Relaxed structures from a DFT study of F at the Σ5 (210)[001] symmetric tilt grain boundary in fcc Ir

They can include metastable forms and reference structures, such as a clean host or a free molecule. Learned potentials proposed many of the starting structures, and made any amorphous part.

A periodic cell (FIr149), relaxed in r2SCAN with the first 25 atoms held:
150
Lattice="9.6125 4.2988 0 0 8.5976 0 0 0 26.6006" pbc="T T T"
Ir 0 0.479 1.174
Ir 1.923 4.778 1.174
Ir 5.767 4.778 1.174
Ir 3.845 9.077 1.174
Ir 7.69 9.077 1.174
Ir 0 3.017 1.84
Ir 3.845 3.017 1.84
Ir 1.923 7.316 1.84
Ir 5.767 7.316 1.84
Ir 7.69 11.615 1.84
Ir 0 2.996 24.702
Ir 3.845 2.996 24.702
Ir 1.923 7.295 24.702
Ir 5.767 7.295 24.702
Ir 7.69 11.594 24.702
Ir 0 0.45 25.368
Ir 1.923 4.749 25.368
Ir 5.767 4.749 25.368
Ir 3.845 9.048 25.368
Ir 7.69 9.048 25.368
Ir 1.922 2.208 26.577
Ir 0 6.507 26.577
Ir 3.845 6.507 26.577
Ir 7.69 6.507 26.577
Ir 5.767 10.806 26.577
Ir 1.922 1.305 2.75
Ir -0.001 5.606 2.747
Ir 3.845 5.604 2.749
Ir 7.689 5.604 2.749
Ir 5.767 9.902 2.75
Ir 1.921 3.868 3.643
Ir 5.767 3.867 3.645
Ir 3.844 8.166 3.646
Ir 7.688 8.165 3.646
Ir 9.611 12.465 3.646
Ir 3.844 2.168 4.453
Ir 1.921 6.468 4.455
Ir 5.766 6.467 4.454
Ir 9.611 6.467 4.452
Ir 7.688 10.766 4.453
Ir 3.842 4.748 5.325
Ir 7.686 4.746 5.33
Ir 1.919 9.044 5.33
Ir 5.767 9.045 5.33
Ir 9.611 9.049 5.322
Ir 1.919 3.036 6.228
Ir 5.766 3.035 6.232
Ir 3.842 7.334 6.236
Ir 7.688 7.335 6.231
Ir 9.611 11.633 6.236
Ir 1.92 5.627 7.012
Ir 5.763 5.629 7.011
Ir 9.607 5.631 7.007
Ir 3.843 9.929 7.007
Ir 7.692 9.926 7.01
Ir 3.843 3.917 7.912
Ir 7.687 3.916 7.915
Ir 1.922 8.212 7.921
Ir 5.763 8.217 7.919
Ir 9.61 8.216 7.913
Ir 1.92 2.197 8.778
Ir 0.001 6.492 8.796
Ir 3.838 6.494 8.803
Ir 7.682 6.496 8.788
Ir 5.766 10.792 8.793
Ir 1.922 4.797 9.599
Ir 5.758 4.798 9.595
Ir 9.606 4.794 9.594
Ir 3.844 9.094 9.598
Ir 7.687 9.096 9.6
Ir 0.003 3.053 10.483
Ir 3.837 3.058 10.495
Ir 1.917 7.358 10.51
Ir 5.756 7.365 10.505
Ir 7.684 11.655 10.482
Ir 1.919 1.327 11.36
Ir 0.008 5.644 11.416
Ir 7.653 5.618 11.393
Ir 3.838 5.652 11.422
Ir 5.779 9.924 11.402
Ir 1.923 3.866 12.078
Ir 5.762 3.881 12.07
Ir 3.817 8.234 12.103
Ir 7.706 8.167 12.06
Ir 9.585 12.503 12.084
Ir 9.543 6.581 13.142
Ir 3.912 2.218 13.226
Ir 1.935 6.379 13.321
Ir 5.779 6.389 13.311
Ir 7.722 10.697 13.323
F 1.4 0.997 14.271
Ir 1.929 3.796 14.498
Ir 5.783 3.796 14.486
Ir 0.019 8.019 14.514
Ir 3.881 8.051 14.499
Ir 7.699 8.098 14.489
Ir 7.744 5.558 15.14
Ir 5.742 9.856 15.139
Ir 0.004 5.535 15.158
Ir 3.864 5.546 15.154
Ir 3.812 2.941 16.019
Ir 0.027 2.985 16.081
Ir 1.948 7.253 16.067
Ir 5.788 7.267 16.052
Ir 7.693 11.572 16.053
Ir 0.016 0.412 16.946
Ir 1.933 4.684 16.95
Ir 5.776 4.702 16.946
Ir 3.828 9.014 16.917
Ir 7.693 9.006 16.948
Ir 1.928 2.106 17.734
Ir 0.007 6.409 17.759
Ir 3.86 6.406 17.76
Ir 7.693 6.403 17.753
Ir 5.771 10.701 17.752
Ir 0.004 3.838 18.637
Ir 3.856 3.834 18.625
Ir 7.697 3.84 18.635
Ir 1.933 8.148 18.611
Ir 5.77 8.142 18.632
Ir 0.008 1.261 19.522
Ir 1.929 5.559 19.534
Ir 5.773 5.557 19.537
Ir 3.845 9.86 19.52
Ir 7.694 9.858 19.537
Ir 1.928 2.975 20.319
Ir 5.779 2.971 20.298
Ir 0.01 7.272 20.308
Ir 3.85 7.271 20.308
Ir 7.688 7.27 20.302
Ir 3.853 4.691 21.215
Ir 7.695 4.694 21.218
Ir 1.927 8.995 21.21
Ir 5.77 8.994 21.217
Ir 9.611 8.992 21.212
Ir 0.001 2.12 22.09
Ir 3.849 2.121 22.091
Ir 1.925 6.422 22.088
Ir 5.77 6.42 22.09
Ir 7.693 10.718 22.091
Ir 1.923 3.821 22.886
Ir 5.771 3.823 22.895
Ir 0.004 8.123 22.895
Ir 3.847 8.123 22.895
Ir 7.692 8.122 22.896
Ir 1.923 1.27 23.794
Ir 0.002 5.57 23.793
Ir 3.846 5.569 23.79
Ir 7.691 5.569 23.79
Ir 5.769 9.868 23.79

A periodic cell (FIr149), relaxed in r2SCAN with the first 25 atoms held:
150
Lattice="9.6125 4.2988 0 0 8.5976 0 0 0 26.6006" pbc="T T T"
Ir 0 0.479 1.174
Ir 1.923 4.778 1.174
Ir 5.767 4.778 1.174
Ir 3.845 9.077 1.174
Ir 7.69 9.077 1.174
Ir 0 3.017 1.84
Ir 3.845 3.017 1.84
Ir 1.923 7.316 1.84
Ir 5.767 7.316 1.84
Ir 7.69 11.615 1.84
Ir 0 2.996 24.702
Ir 3.845 2.996 24.702
Ir 1.923 7.295 24.702
Ir 5.767 7.295 24.702
Ir 7.69 11.594 24.702
Ir 0 0.45 25.368
Ir 1.923 4.749 25.368
Ir 5.767 4.749 25.368
Ir 3.845 9.048 25.368
Ir 7.69 9.048 25.368
Ir 1.922 2.208 26.577
Ir 0 6.507 26.577
Ir 3.845 6.507 26.577
Ir 7.69 6.507 26.577
Ir 5.767 10.806 26.577
Ir 1.923 1.293 2.745
Ir 0.002 5.593 2.746
Ir 3.846 5.592 2.749
Ir 7.691 5.593 2.749
Ir 5.769 9.892 2.749
Ir 5.771 3.847 3.644
Ir 0.004 8.147 3.644
Ir 3.847 8.148 3.644
Ir 7.692 8.147 3.643
Ir 1.923 3.845 3.653
Ir 0.001 2.143 4.45
Ir 3.849 2.144 4.45
Ir 7.693 10.742 4.449
Ir 1.925 6.445 4.453
Ir 5.77 6.443 4.45
Ir 3.853 4.714 5.325
Ir 7.695 4.717 5.322
Ir 1.928 9.017 5.33
Ir 5.77 9.016 5.324
Ir 9.611 9.015 5.327
Ir 1.928 2.997 6.221
Ir 5.778 2.993 6.241
Ir 0.009 7.294 6.231
Ir 3.85 7.293 6.231
Ir 7.689 7.292 6.238
Ir 0.009 1.282 7.017
Ir 1.93 5.58 7.005
Ir 5.773 5.579 7.002
Ir 3.846 9.881 7.019
Ir 7.694 9.879 7.003
Ir 0.005 3.857 7.904
Ir 3.856 3.853 7.916
Ir 7.698 3.859 7.906
Ir 1.933 8.167 7.93
Ir 5.77 8.162 7.909
Ir 1.928 2.126 8.805
Ir 0.007 6.429 8.782
Ir 3.861 6.425 8.781
Ir 7.693 6.422 8.786
Ir 5.771 10.721 8.788
Ir 0.016 0.431 9.592
Ir 1.933 4.703 9.588
Ir 5.776 4.721 9.592
Ir 3.828 9.033 9.62
Ir 7.693 9.025 9.59
Ir 0.027 3.001 10.46
Ir 3.812 2.956 10.521
Ir 1.949 7.27 10.472
Ir 5.789 7.283 10.488
Ir 7.693 11.588 10.486
Ir 0.005 5.55 11.383
Ir 3.863 5.56 11.388
Ir 7.742 5.572 11.399
Ir 5.743 9.869 11.4
Ir 1.929 3.815 12.043
Ir 0.018 8.035 12.025
Ir 3.883 8.068 12.039
Ir 5.781 3.811 12.052
Ir 7.699 8.114 12.051
F 1.406 1.007 12.27
Ir 1.935 6.384 13.225
Ir 5.778 6.393 13.232
Ir 7.724 10.704 13.221
Ir 3.915 2.206 13.311
Ir 9.542 6.576 13.389
Ir 3.82 8.214 14.438
Ir 1.926 3.848 14.46
Ir 5.768 3.864 14.469
Ir 7.706 8.15 14.48
Ir 9.589 12.481 14.458
Ir 0.012 5.627 15.127
Ir 3.843 5.636 15.119
Ir 7.657 5.604 15.147
Ir 5.782 9.91 15.137
Ir 1.922 1.312 15.18
Ir 3.84 3.043 16.044
Ir 1.92 7.341 16.031
Ir 5.758 7.349 16.036
Ir 0.005 3.036 16.056
Ir 7.687 11.638 16.058
Ir 1.925 4.777 16.938
Ir 5.76 4.779 16.942
Ir 9.609 4.774 16.944
Ir 3.846 9.075 16.94
Ir 7.689 9.077 16.938
Ir 0.003 6.472 17.745
Ir 3.841 6.474 17.738
Ir 5.768 10.772 17.748
Ir 1.922 2.176 17.761
Ir 7.684 6.476 17.752
Ir -0.001 3.897 18.628
Ir 3.845 3.897 18.629
Ir 7.689 3.896 18.625
Ir 1.924 8.192 18.621
Ir 5.764 8.197 18.622
Ir 1.921 5.606 19.527
Ir 5.764 5.607 19.528
Ir 9.609 5.609 19.532
Ir 3.844 9.908 19.532
Ir 7.693 9.905 19.529
Ir 1.921 3.013 20.31
Ir 5.768 3.012 20.307
Ir 0 7.312 20.304
Ir 3.844 7.312 20.303
Ir 7.689 7.313 20.308
Ir 0 4.727 21.218
Ir 3.843 4.725 21.215
Ir 7.687 4.723 21.21
Ir 1.921 9.021 21.21
Ir 5.768 9.022 21.21
Ir 0 2.145 22.088
Ir 3.845 2.145 22.087
Ir 1.923 6.444 22.086
Ir 5.767 6.444 22.086
Ir 7.689 10.743 22.088
Ir 1.922 3.843 22.896
Ir 5.768 3.842 22.894
Ir -0.001 8.142 22.893
Ir 3.845 8.141 22.893
Ir 7.689 8.141 22.894
Ir 1.922 1.282 23.789
Ir 0 5.581 23.792
Ir 3.845 5.581 23.79
Ir 7.689 5.581 23.791
Ir 5.767 9.879 23.789

A periodic cell (FIr149), relaxed in r2SCAN with the first 25 atoms held:
150
Lattice="9.6125 4.2988 0 0 8.5976 0 0 0 26.6006" pbc="T T T"
Ir 0 0.479 1.174
Ir 1.923 4.778 1.174
Ir 5.767 4.778 1.174
Ir 3.845 9.077 1.174
Ir 7.69 9.077 1.174
Ir 0 3.017 1.84
Ir 3.845 3.017 1.84
Ir 1.923 7.316 1.84
Ir 5.767 7.316 1.84
Ir 7.69 11.615 1.84
Ir 0 2.996 24.702
Ir 3.845 2.996 24.702
Ir 1.923 7.295 24.702
Ir 5.767 7.295 24.702
Ir 7.69 11.594 24.702
Ir 0 0.45 25.368
Ir 1.923 4.749 25.368
Ir 5.767 4.749 25.368
Ir 3.845 9.048 25.368
Ir 7.69 9.048 25.368
Ir 1.922 2.208 26.577
Ir 0 6.507 26.577
Ir 3.845 6.507 26.577
Ir 7.69 6.507 26.577
Ir 5.767 10.806 26.577
Ir 1.923 1.298 2.747
Ir -0.001 5.597 2.746
Ir 3.845 5.598 2.746
Ir 7.69 5.597 2.746
Ir 5.767 9.896 2.747
Ir 1.923 3.858 3.637
Ir 5.766 3.857 3.638
Ir 0 8.155 3.641
Ir 3.845 8.154 3.641
Ir 7.69 8.155 3.64
Ir -0.001 2.156 4.449
Ir 3.844 2.152 4.446
Ir 1.923 6.455 4.446
Ir 5.768 6.454 4.45
Ir 7.691 10.753 4.45
Ir 0.001 4.729 5.321
Ir 3.843 4.728 5.325
Ir 7.689 4.728 5.322
Ir 1.921 9.027 5.323
Ir 5.768 9.028 5.324
Ir 1.92 3.014 6.216
Ir 5.769 3.013 6.218
Ir 0.003 7.311 6.222
Ir 3.845 7.314 6.227
Ir 7.689 7.312 6.221
Ir 0 1.307 7
Ir 1.921 5.603 7.006
Ir 5.768 5.605 7
Ir 3.844 9.905 7.004
Ir 7.69 9.905 7.002
Ir 3.844 3.894 7.885
Ir 7.697 3.887 7.912
Ir 1.926 8.183 7.909
Ir 5.766 8.182 7.91
Ir 9.605 8.188 7.912
Ir 1.92 2.163 8.768
Ir 0 6.46 8.776
Ir 3.847 6.462 8.779
Ir 7.687 6.461 8.773
Ir 5.771 10.762 8.776
Ir 1.921 4.761 9.581
Ir 5.769 4.764 9.582
Ir 9.605 4.755 9.577
Ir 3.847 9.071 9.613
Ir 7.692 9.058 9.585
Ir 3.862 3.036 10.441
Ir 1.931 7.311 10.495
Ir 5.765 7.318 10.497
Ir 9.597 7.302 10.486
Ir 7.694 11.61 10.486
Ir 1.891 1.269 11.31
Ir 5.779 9.896 11.343
Ir 0.011 5.583 11.398
Ir 3.855 5.583 11.386
Ir 7.693 5.593 11.397
Ir 1.901 3.834 12.027
Ir 5.79 3.842 12.07
Ir 0.003 8.131 12.064
Ir 3.843 8.15 12.082
Ir 7.688 8.14 12.066
Ir 0.044 2.076 13.271
F 3.388 2.944 13.269
Ir 1.91 6.366 13.273
Ir 5.776 6.389 13.273
Ir 7.654 10.669 13.274
Ir 1.904 3.812 14.514
Ir 5.793 3.822 14.469
Ir 0.005 8.11 14.475
Ir 3.846 8.127 14.458
Ir 7.69 8.12 14.473
Ir 0.014 5.566 15.143
Ir 7.695 5.577 15.145
Ir 1.893 1.252 15.23
Ir 3.858 5.566 15.156
Ir 5.781 9.879 15.197
Ir 1.933 7.293 16.045
Ir 5.767 7.3 16.044
Ir 3.864 3.017 16.099
Ir 9.599 7.284 16.053
Ir 7.696 11.592 16.053
Ir 3.849 9.049 16.925
Ir 1.924 4.739 16.958
Ir 5.771 4.742 16.955
Ir 9.606 4.733 16.961
Ir 7.695 9.036 16.954
Ir 1.922 2.141 17.772
Ir 0.002 6.438 17.765
Ir 3.849 6.44 17.761
Ir 7.69 6.439 17.767
Ir 5.773 10.74 17.764
Ir 7.698 3.867 18.629
Ir 1.927 8.162 18.633
Ir 5.768 8.161 18.631
Ir 9.607 8.166 18.629
Ir 3.845 3.872 18.656
Ir 0.001 1.284 19.538
Ir 1.921 5.58 19.532
Ir 5.769 5.582 19.539
Ir 3.845 9.882 19.535
Ir 7.691 9.882 19.537
Ir 1.921 2.99 20.323
Ir 5.771 2.989 20.321
Ir 0.004 7.287 20.317
Ir 3.846 7.29 20.313
Ir 7.691 7.289 20.318
Ir 0.002 4.705 21.219
Ir 3.844 4.704 21.215
Ir 7.689 4.704 21.219
Ir 1.922 9.003 21.217
Ir 5.769 9.004 21.216
Ir 0 2.132 22.092
Ir 3.845 2.129 22.095
Ir 1.924 6.431 22.094
Ir 5.769 6.43 22.091
Ir 7.691 10.729 22.09
Ir 1.924 3.832 22.902
Ir 5.767 3.832 22.901
Ir 0.001 8.13 22.898
Ir 3.846 8.129 22.898
Ir 7.691 8.13 22.899
Ir 1.923 1.275 23.792
Ir 0 5.573 23.793
Ir 3.845 5.574 23.792
Ir 7.69 5.573 23.793
Ir 5.767 9.873 23.792

A periodic cell (FIr150), relaxed in r2SCAN with the first 25 atoms held:
151
Lattice="9.6125 4.2988 0 0 8.5976 0 0 0 26.6006" pbc="T T T"
Ir 0 0.479 1.174
Ir 1.923 4.778 1.174
Ir 5.767 4.778 1.174
Ir 3.845 9.077 1.174
Ir 7.69 9.077 1.174
Ir 0 3.017 1.84
Ir 3.845 3.017 1.84
Ir 1.923 7.316 1.84
Ir 5.767 7.316 1.84
Ir 7.69 11.615 1.84
Ir 0 2.996 24.702
Ir 3.845 2.996 24.702
Ir 1.923 7.295 24.702
Ir 5.767 7.295 24.702
Ir 7.69 11.594 24.702
Ir 0 0.45 25.368
Ir 1.923 4.749 25.368
Ir 5.767 4.749 25.368
Ir 3.845 9.048 25.368
Ir 7.69 9.048 25.368
Ir 1.922 2.208 26.577
Ir 0 6.507 26.577
Ir 3.845 6.507 26.577
Ir 7.69 6.507 26.577
Ir 5.767 10.806 26.577
Ir 1.923 1.299 2.745
Ir 3.846 5.597 2.745
Ir 7.69 5.598 2.741
Ir 5.768 9.897 2.743
Ir 9.611 9.9 2.741
Ir 1.92 3.86 3.63
Ir 5.768 3.855 3.638
Ir 0 8.155 3.638
Ir 3.846 8.156 3.638
Ir 7.69 8.155 3.637
Ir 0 2.156 4.446
Ir 3.844 2.154 4.445
Ir 1.922 6.455 4.444
Ir 5.77 6.455 4.442
Ir 7.69 10.754 4.446
Ir 0 4.732 5.315
Ir 3.845 4.73 5.312
Ir 7.688 4.728 5.318
Ir 1.924 9.027 5.318
Ir 5.768 9.028 5.322
Ir 1.922 3.017 6.206
Ir 5.762 3.01 6.216
Ir 0.005 7.311 6.218
Ir 3.847 7.312 6.22
Ir 7.691 7.313 6.212
Ir 0.007 1.305 6.991
Ir 1.928 5.602 6.994
Ir 5.766 5.602 6.995
Ir 3.842 9.903 7.004
Ir 7.689 9.906 7
Ir 0.001 3.892 7.893
Ir 3.843 3.888 7.893
Ir 7.693 3.885 7.895
Ir 1.929 8.177 7.904
Ir 5.769 8.188 7.9
Ir 1.924 2.162 8.763
Ir 0.006 6.459 8.771
Ir 3.843 6.457 8.769
Ir 7.693 6.461 8.755
Ir 5.757 10.761 8.778
Ir 1.927 4.759 9.575
Ir 5.775 4.761 9.573
Ir 9.6 4.752 9.561
Ir 3.842 9.049 9.608
Ir 7.694 9.063 9.581
Ir 5.796 7.319 10.444
Ir 3.845 3.003 10.507
Ir 1.928 7.307 10.508
Ir 9.602 7.357 10.457
Ir 7.693 11.624 10.456
Ir 1.815 1.312 11.239
Ir 3.845 5.56 11.36
Ir 7.704 5.613 11.38
Ir 5.765 9.893 11.4
Ir 9.609 9.909 11.39
Ir 5.826 3.875 12.03
Ir 1.914 3.849 12.057
Ir 3.945 8.016 12.052
Ir 7.687 8.149 12.056
Ir 9.59 12.445 12.064
Ir 4.064 2.516 13.258
Ir 1.926 6.371 13.275
Ir 5.801 6.361 13.273
Ir 9.496 6.455 13.268
F 2.508 9.578 13.277
Ir 7.7 10.681 13.274
Ir 1.908 3.831 14.483
Ir 5.826 3.857 14.508
Ir 3.941 7.994 14.489
Ir 7.683 8.13 14.484
Ir 9.59 12.423 14.477
Ir 5.76 9.877 15.136
Ir 3.845 5.54 15.183
Ir 7.704 5.596 15.16
Ir 9.607 9.892 15.152
Ir 1.81 1.296 15.302
Ir 3.842 2.985 16.031
Ir 1.926 7.289 16.034
Ir 5.793 7.3 16.095
Ir 9.599 7.34 16.084
Ir 7.69 11.605 16.082
Ir 3.84 9.028 16.929
Ir 1.926 4.737 16.964
Ir 5.774 4.739 16.966
Ir 9.599 4.729 16.977
Ir 7.691 9.043 16.957
Ir 1.923 2.14 17.778
Ir 0.003 6.437 17.771
Ir 3.842 6.435 17.772
Ir 7.691 6.439 17.785
Ir 5.754 10.739 17.761
Ir 3.841 3.867 18.647
Ir 7.691 3.864 18.647
Ir 1.928 8.157 18.638
Ir 5.767 8.167 18.641
Ir 9.611 8.171 18.648
Ir 0.005 1.282 19.548
Ir 1.925 5.579 19.545
Ir 5.764 5.579 19.544
Ir 3.84 9.88 19.534
Ir 7.687 9.884 19.54
Ir 1.921 2.993 20.334
Ir 5.761 2.985 20.323
Ir 0.004 7.287 20.321
Ir 3.847 7.289 20.319
Ir 7.69 7.289 20.327
Ir -0.001 4.708 21.225
Ir 3.844 4.707 21.227
Ir 7.687 4.704 21.223
Ir 1.923 9.004 21.223
Ir 5.766 9.005 21.218
Ir -0.001 2.132 22.095
Ir 3.844 2.13 22.095
Ir 1.922 6.431 22.097
Ir 5.769 6.431 22.098
Ir 7.689 10.73 22.094
Ir 1.92 3.834 22.91
Ir 5.767 3.83 22.902
Ir 0 8.13 22.902
Ir 3.846 8.13 22.901
Ir 7.69 8.13 22.902
Ir 1.922 1.276 23.794
Ir 3.845 5.574 23.795
Ir 7.69 5.574 23.798
Ir 5.768 9.873 23.796
Ir 9.611 9.876 23.798

A periodic cell (FIr150), relaxed in r2SCAN with the first 25 atoms held:
151
Lattice="9.6125 4.2988 0 0 8.5976 0 0 0 26.6006" pbc="T T T"
Ir 0 0.479 1.174
Ir 1.923 4.778 1.174
Ir 5.767 4.778 1.174
Ir 3.845 9.077 1.174
Ir 7.69 9.077 1.174
Ir 0 3.017 1.84
Ir 3.845 3.017 1.84
Ir 1.923 7.316 1.84
Ir 5.767 7.316 1.84
Ir 7.69 11.615 1.84
Ir 0 2.996 24.702
Ir 3.845 2.996 24.702
Ir 1.923 7.295 24.702
Ir 5.767 7.295 24.702
Ir 7.69 11.594 24.702
Ir 0 0.45 25.368
Ir 1.923 4.749 25.368
Ir 5.767 4.749 25.368
Ir 3.845 9.048 25.368
Ir 7.69 9.048 25.368
Ir 1.922 2.208 26.577
Ir 0 6.507 26.577
Ir 3.845 6.507 26.577
Ir 7.69 6.507 26.577
Ir 5.767 10.806 26.577
Ir 1.923 1.299 2.743
Ir 0.001 5.597 2.744
Ir 3.846 5.598 2.742
Ir 7.691 5.598 2.745
Ir 5.767 9.899 2.741
Ir 1.923 3.854 3.638
Ir 5.768 3.856 3.638
Ir 0.002 8.155 3.638
Ir 3.846 8.155 3.637
Ir 7.689 8.158 3.63
Ir 0 2.154 4.445
Ir 3.846 2.155 4.446
Ir 1.926 6.454 4.442
Ir 5.768 6.454 4.446
Ir 7.691 10.753 4.444
Ir 0.001 4.73 5.312
Ir 3.844 4.727 5.318
Ir 7.693 4.728 5.318
Ir 1.924 9.027 5.322
Ir 5.769 9.03 5.315
Ir 1.919 3.009 6.216
Ir 5.774 3.011 6.218
Ir 0.004 7.311 6.22
Ir 3.847 7.311 6.212
Ir 7.691 7.314 6.206
Ir 1.923 5.601 6.995
Ir 5.777 5.603 6.991
Ir 9.611 5.603 7.004
Ir 3.845 9.905 7
Ir 7.697 9.9 6.994
Ir 0 3.887 7.893
Ir 3.85 3.883 7.895
Ir 7.698 3.877 7.904
Ir 1.926 8.187 7.9
Ir 5.77 8.19 7.893
Ir 1.914 2.162 8.778
Ir 0.001 6.455 8.769
Ir 3.851 6.46 8.755
Ir 7.694 6.459 8.763
Ir 5.776 10.756 8.771
Ir 0 0.45 9.608
Ir 1.932 4.759 9.573
Ir 5.758 4.751 9.562
Ir 3.851 9.062 9.581
Ir 7.697 9.056 9.575
Ir 1.953 7.317 10.444
Ir 0.002 3.002 10.507
Ir 3.85 3.025 10.457
Ir 5.76 7.356 10.457
Ir 7.698 11.604 10.507
Ir 7.586 5.609 11.239
Ir 1.922 1.294 11.4
Ir 0.003 5.559 11.36
Ir 3.861 5.611 11.38
Ir 5.767 9.907 11.39
Ir 1.983 3.874 12.03
Ir 5.748 3.846 12.063
Ir 0.102 8.015 12.051
Ir 3.845 8.148 12.056
Ir 7.684 8.147 12.057
Ir 3.857 2.084 13.274
Ir 0.222 2.515 13.258
F 8.278 5.279 13.28
Ir 1.958 6.361 13.272
Ir 5.654 6.454 13.268
Ir 7.696 10.67 13.274
Ir 5.747 3.827 14.477
Ir 1.983 3.858 14.507
Ir 0.098 7.995 14.488
Ir 3.841 8.131 14.484
Ir 7.678 8.13 14.482
Ir 1.917 1.28 15.136
Ir 0.002 5.541 15.183
Ir 3.86 5.597 15.16
Ir 5.765 9.893 15.152
Ir 7.579 5.596 15.303
Ir 9.611 7.285 16.031
Ir 7.696 11.589 16.034
Ir 3.847 3.008 16.082
Ir 1.95 7.301 16.095
Ir 5.755 7.341 16.084
Ir 9.609 4.73 16.929
Ir 1.93 4.74 16.966
Ir 5.755 4.73 16.977
Ir 3.848 9.043 16.957
Ir 7.695 9.037 16.963
Ir 1.911 2.142 17.76
Ir 3.848 6.439 17.785
Ir 7.692 6.44 17.778
Ir 5.772 10.737 17.771
Ir 9.611 10.735 17.772
Ir 3.847 3.864 18.647
Ir 7.697 3.859 18.638
Ir 1.924 8.168 18.641
Ir 5.768 8.171 18.648
Ir 9.61 8.167 18.647
Ir 1.921 5.58 19.544
Ir 5.774 5.582 19.548
Ir 9.608 5.582 19.534
Ir 3.843 9.884 19.539
Ir 7.694 9.878 19.545
Ir 1.917 2.986 20.322
Ir 5.773 2.989 20.321
Ir 0.003 7.289 20.319
Ir 3.846 7.29 20.327
Ir 7.689 7.293 20.334
Ir 0 4.707 21.227
Ir 3.843 4.704 21.223
Ir 7.692 4.706 21.223
Ir 1.922 9.005 21.218
Ir 5.768 9.008 21.225
Ir -0.001 2.131 22.095
Ir 3.845 2.132 22.094
Ir 1.925 6.431 22.098
Ir 5.767 6.431 22.095
Ir 7.69 10.73 22.097
Ir 1.923 3.83 22.902
Ir 5.768 3.832 22.902
Ir 0.002 8.131 22.901
Ir 3.845 8.13 22.902
Ir 7.688 8.133 22.909
Ir 1.923 1.276 23.797
Ir 0 5.574 23.795
Ir 3.845 5.575 23.798
Ir 7.69 5.575 23.794
Ir 5.766 9.876 23.798

A periodic cell (FIr149), relaxed in r2SCAN with the first 25 atoms held:
150
Lattice="9.6125 4.2988 0 0 8.5976 0 0 0 26.6006" pbc="T T T"
Ir 0 0.479 1.174
Ir 1.923 4.778 1.174
Ir 5.767 4.778 1.174
Ir 3.845 9.077 1.174
Ir 7.69 9.077 1.174
Ir 0 3.017 1.84
Ir 3.845 3.017 1.84
Ir 1.923 7.316 1.84
Ir 5.767 7.316 1.84
Ir 7.69 11.615 1.84
Ir 0 2.996 24.702
Ir 3.845 2.996 24.702
Ir 1.923 7.295 24.702
Ir 5.767 7.295 24.702
Ir 7.69 11.594 24.702
Ir 0 0.45 25.368
Ir 1.923 4.749 25.368
Ir 5.767 4.749 25.368
Ir 3.845 9.048 25.368
Ir 7.69 9.048 25.368
Ir 1.922 2.208 26.577
Ir 0 6.507 26.577
Ir 3.845 6.507 26.577
Ir 7.69 6.507 26.577
Ir 5.767 10.806 26.577
Ir 1.923 1.295 2.753
Ir 0 5.594 2.752
Ir 3.845 5.594 2.752
Ir 7.689 5.594 2.751
Ir 5.767 9.893 2.753
Ir 1.922 3.85 3.648
Ir 5.767 3.851 3.648
Ir 3.845 8.149 3.648
Ir 0 8.15 3.647
Ir 7.69 8.15 3.647
Ir 3.845 2.146 4.462
Ir 1.923 6.446 4.457
Ir 5.767 6.446 4.457
Ir 9.611 6.447 4.458
Ir 7.691 10.746 4.458
Ir 0 4.72 5.33
Ir 3.844 4.719 5.331
Ir 7.689 4.72 5.33
Ir 1.921 9.019 5.333
Ir 5.768 9.019 5.333
Ir 1.921 2.999 6.237
Ir 5.768 2.998 6.237
Ir 0.002 7.301 6.235
Ir 3.845 7.3 6.238
Ir 7.687 7.301 6.235
Ir 1.923 5.589 7.016
Ir 5.766 5.589 7.016
Ir 9.61 5.589 7.021
Ir 3.845 9.884 7.025
Ir 7.692 9.887 7.021
Ir 0 3.871 7.918
Ir 3.845 3.869 7.917
Ir 7.69 3.871 7.918
Ir 1.926 8.169 7.925
Ir 5.764 8.168 7.926
Ir 1.925 2.139 8.798
Ir 0.004 6.443 8.792
Ir 3.845 6.444 8.797
Ir 7.685 6.443 8.792
Ir 5.765 10.736 8.798
Ir 0.003 0.44 9.604
Ir 1.923 4.738 9.599
Ir 5.766 4.738 9.599
Ir 3.845 9.028 9.639
Ir 7.687 9.037 9.605
Ir 0.002 2.998 10.492
Ir 3.844 3 10.496
Ir 1.933 7.294 10.52
Ir 5.757 7.294 10.521
Ir 7.687 11.595 10.492
Ir 1.928 1.279 11.425
Ir 3.845 5.579 11.408
Ir 7.695 5.578 11.4
Ir 5.76 9.876 11.425
Ir 9.607 9.876 11.399
Ir 1.921 3.814 12.065
Ir 5.769 3.814 12.064
Ir 7.693 8.104 12.065
Ir 9.61 12.403 12.065
Ir 3.845 8.088 12.168
Ir 1.897 6.366 13.224
Ir 5.792 6.367 13.224
Ir 9.609 6.404 13.241
Ir 7.694 10.704 13.241
Ir 3.846 2.127 13.301
Ir 1.909 3.886 14.477
Ir 5.781 3.885 14.477
Ir 7.716 8.189 14.466
Ir 9.587 12.488 14.466
Ir 3.846 8.302 14.581
Ir 1.873 1.346 15.091
Ir 0.002 5.632 15.14
Ir 7.688 5.633 15.139
Ir 5.818 9.944 15.09
Ir 3.846 5.662 15.162
Ir 3.845 3.074 16.03
Ir 1.893 7.314 16.031
Ir 5.798 7.313 16.032
Ir 0 3.043 16.056
Ir 7.691 11.642 16.057
F 3.848 8.988 16.693
Ir 1.916 4.781 16.949
Ir 5.774 4.781 16.948
Ir 0.039 0.485 16.951
Ir 7.651 9.082 16.951
Ir 1.919 2.176 17.747
Ir 5.772 10.775 17.748
Ir -0.001 6.478 17.751
Ir 3.844 6.457 17.76
Ir 7.691 6.478 17.752
Ir 0.002 3.893 18.622
Ir 3.845 3.865 18.606
Ir 7.689 3.894 18.623
Ir 1.92 8.187 18.625
Ir 5.771 8.186 18.625
Ir 1.924 5.605 19.531
Ir 5.765 5.604 19.53
Ir 9.605 5.594 19.526
Ir 3.845 9.908 19.496
Ir 7.697 9.893 19.525
Ir 1.925 3.005 20.301
Ir 5.767 3.005 20.302
Ir 0.004 7.308 20.31
Ir 3.845 7.327 20.275
Ir 7.688 7.309 20.31
Ir 0.002 4.721 21.216
Ir 3.845 4.724 21.212
Ir 7.687 4.721 21.217
Ir 1.926 9.021 21.203
Ir 5.763 9.021 21.202
Ir 3.846 2.145 22.081
Ir 1.926 6.443 22.086
Ir 5.766 6.443 22.086
Ir 9.605 6.444 22.073
Ir 7.698 10.743 22.073
Ir 1.919 3.84 22.893
Ir 5.771 3.84 22.893
Ir 0.002 8.144 22.895
Ir 3.845 8.145 22.889
Ir 7.689 8.144 22.895
Ir 1.921 1.282 23.789
Ir 0 5.582 23.792
Ir 3.845 5.583 23.789
Ir 7.689 5.582 23.792
Ir 5.769 9.879 23.789
